Relaxed structures: Fm-3m TiC(100) on Fm-3m YN(100)

5 cells of TiC(100) on 4 of YN(100), with [031] along [011]; the film is strained by +1.0% and +1.0% in the plane and −0.3% along its normal. The learned potential PET-MAD placed the film on the substrate, for up to three pairs of terminations. DFT then relaxed up to 6 Å on each side of the interface, with the rest of the substrate held and the rest of the film rigid, and the same atoms of each slab alone.

The interface (30 C, 40 N, 30 Ti and 40 Y atoms), relaxed in r2SCAN+rVV10:
140
Lattice="6.9108 0 0 0 6.9108 0 0 0 50.4" pbc="T T F"
Y 1.728 1.726 7.459
Y 5.183 1.726 7.459
N 3.451 3.452 7.496
N 6.906 3.452 7.496
Y 1.728 5.181 7.459
Y 5.183 5.181 7.459
N 3.451 6.907 7.496
N 6.906 6.907 7.496
Y 0.003 0 9.841
Y 3.459 0 9.841
N 1.723 1.727 9.823
N 5.178 1.727 9.823
Y 0.003 3.456 9.841
Y 3.459 3.456 9.841
N 1.723 5.182 9.823
N 5.178 5.182 9.823
N 0 0 12.294
N 3.455 0 12.294
Y 1.728 1.728 12.294
Y 5.183 1.728 12.294
N 0 3.455 12.294
N 3.455 3.455 12.294
Y 1.728 5.183 12.294
Y 5.183 5.183 12.294
Y 0 0 14.737
Y 3.455 0 14.737
N 1.728 1.728 14.737
N 5.183 1.728 14.737
Y 0 3.455 14.737
Y 3.455 3.455 14.737
N 1.728 5.183 14.737
N 5.183 5.183 14.737
N 0 0 17.18
N 3.455 0 17.18
Y 1.728 1.728 17.18
Y 5.183 1.728 17.18
N 0 3.455 17.18
N 3.455 3.455 17.18
Y 1.728 5.183 17.18
Y 5.183 5.183 17.18
Y 0 0 19.624
Y 3.455 0 19.624
N 1.728 1.728 19.624
N 5.183 1.728 19.624
Y 0 3.455 19.624
Y 3.455 3.455 19.624
N 1.728 5.183 19.624
N 5.183 5.183 19.624
N 0 0 22.067
N 3.455 0 22.067
Y 1.728 1.728 22.067
Y 5.183 1.728 22.067
N 0 3.455 22.067
N 3.455 3.455 22.067
Y 1.728 5.183 22.067
Y 5.183 5.183 22.067
Y 0 0 24.51
Y 3.455 0 24.51
N 1.728 1.728 24.51
N 5.183 1.728 24.51
Y 0 3.455 24.51
Y 3.455 3.455 24.51
N 1.728 5.183 24.51
N 5.183 5.183 24.51
N 3.461 0.017 26.95
N 3.431 3.453 26.94
N 0.018 0.004 26.987
Y 1.736 1.72 26.966
Y 5.172 1.737 26.957
N 6.897 3.433 26.975
Y 1.734 5.173 26.95
Y 5.168 5.187 26.952
N 5.131 5.24 29.245
N 5.124 1.828 29.31
N 1.659 5.101 29.262
Y 3.556 0.067 29.398
N 1.759 1.649 29.4
Y 6.819 3.417 29.362
Y 3.36 3.487 29.408
Y 0.103 6.847 29.366
C 4.112 0.547 32.121
Ti 2.004 1.331 32.09
C 6.897 2.002 32.127
C 2.796 3.39 32.104
Ti 4.869 2.628 32.199
C 5.565 4.715 32.188
C 1.326 6.18 32.155
Ti 0.706 4.117 32.291
Ti 3.463 5.426 32.277
Ti 6.181 6.797 32.337
Ti 4.11 0.615 34.319
C 2.061 1.308 34.288
Ti 0 1.99 34.329
C 4.825 2.657 34.298
Ti 2.76 3.346 34.311
C 0.697 4.061 34.321
C 3.444 5.438 34.311
Ti 1.38 6.156 34.339
C 6.202 6.826 34.334
Ti 5.517 4.729 34.356
C 4.132 0.602 36.462
Ti 2.062 1.298 36.464
C 6.9 1.985 36.459
Ti 4.824 2.669 36.469
C 2.756 3.365 36.462
Ti 0.687 4.058 36.476
C 5.516 4.747 36.457
Ti 3.442 5.438 36.475
C 1.373 6.133 36.458
Ti 6.205 6.826 36.482
Ti 4.134 0.603 38.618
C 2.063 1.292 38.625
Ti 6.899 1.985 38.618
C 4.827 2.674 38.625
Ti 2.752 3.368 38.618
C 0.681 4.056 38.625
Ti 5.516 4.75 38.618
C 3.445 5.439 38.625
Ti 1.37 6.132 38.618
C 6.21 6.821 38.625
C 4.135 0.601 40.768
Ti 2.061 1.294 40.755
C 6.899 1.983 40.768
Ti 4.825 2.676 40.755
C 2.752 3.365 40.768
Ti 0.679 4.058 40.755
C 5.517 4.748 40.768
Ti 3.443 5.44 40.755
C 1.37 6.13 40.768
Ti 6.208 6.822 40.755
Ti 4.135 0.601 42.832
Ti 6.899 1.983 42.832
Ti 2.752 3.366 42.832
Ti 5.517 4.748 42.832
Ti 1.37 6.13 42.832
C 2.062 1.293 42.929
C 4.826 2.675 42.929
C 0.679 4.058 42.929
C 3.444 5.44 42.929
C 6.208 6.822 42.929

The strained slab of Fm-3m TiC(100) alone (30 C and 30 Ti atoms), relaxed in r2SCAN+rVV10:
60
Lattice="6.9108 0 0 0 6.9108 0 0 0 24" pbc="T T F"
C 4.121 0.597 6.617
C 6.885 1.98 6.617
C 2.739 3.362 6.617
C 5.503 4.744 6.617
C 1.357 6.126 6.617
Ti 2.048 1.289 6.703
Ti 4.812 2.671 6.703
Ti 0.666 4.053 6.703
Ti 3.43 5.435 6.703
Ti 6.194 6.817 6.703
Ti 4.121 0.598 8.785
C 2.048 1.288 8.768
Ti 6.886 1.98 8.785
C 4.812 2.671 8.768
Ti 2.739 3.362 8.785
C 0.666 4.053 8.768
Ti 5.503 4.744 8.785
C 3.43 5.435 8.768
Ti 1.357 6.126 8.785
C 6.195 6.817 8.768
C 4.122 0.597 10.916
Ti 2.048 1.289 10.928
C 6.886 1.98 10.916
Ti 4.813 2.671 10.928
C 2.739 3.362 10.916
Ti 0.666 4.053 10.928
C 5.504 4.744 10.916
Ti 3.43 5.435 10.928
C 1.357 6.126 10.916
Ti 6.195 6.817 10.928
Ti 4.121 0.599 13.074
C 2.05 1.287 13.081
Ti 6.885 1.981 13.074
C 4.814 2.67 13.081
Ti 2.739 3.363 13.074
C 0.668 4.052 13.081
Ti 5.503 4.745 13.074
C 3.432 5.434 13.081
Ti 1.357 6.127 13.074
C 6.196 6.816 13.081
C 4.121 0.596 15.224
Ti 2.048 1.289 15.21
C 6.885 1.978 15.224
Ti 4.812 2.671 15.21
C 2.739 3.361 15.224
Ti 0.666 4.053 15.21
C 5.503 4.743 15.224
Ti 3.43 5.436 15.21
C 1.357 6.125 15.224
Ti 6.194 6.818 15.21
Ti 4.121 0.597 17.288
Ti 6.885 1.979 17.288
Ti 2.739 3.361 17.288
Ti 5.503 4.743 17.288
Ti 1.357 6.125 17.288
C 2.048 1.288 17.384
C 4.812 2.671 17.384
C 0.666 4.053 17.384
C 3.43 5.435 17.384
C 6.194 6.817 17.384
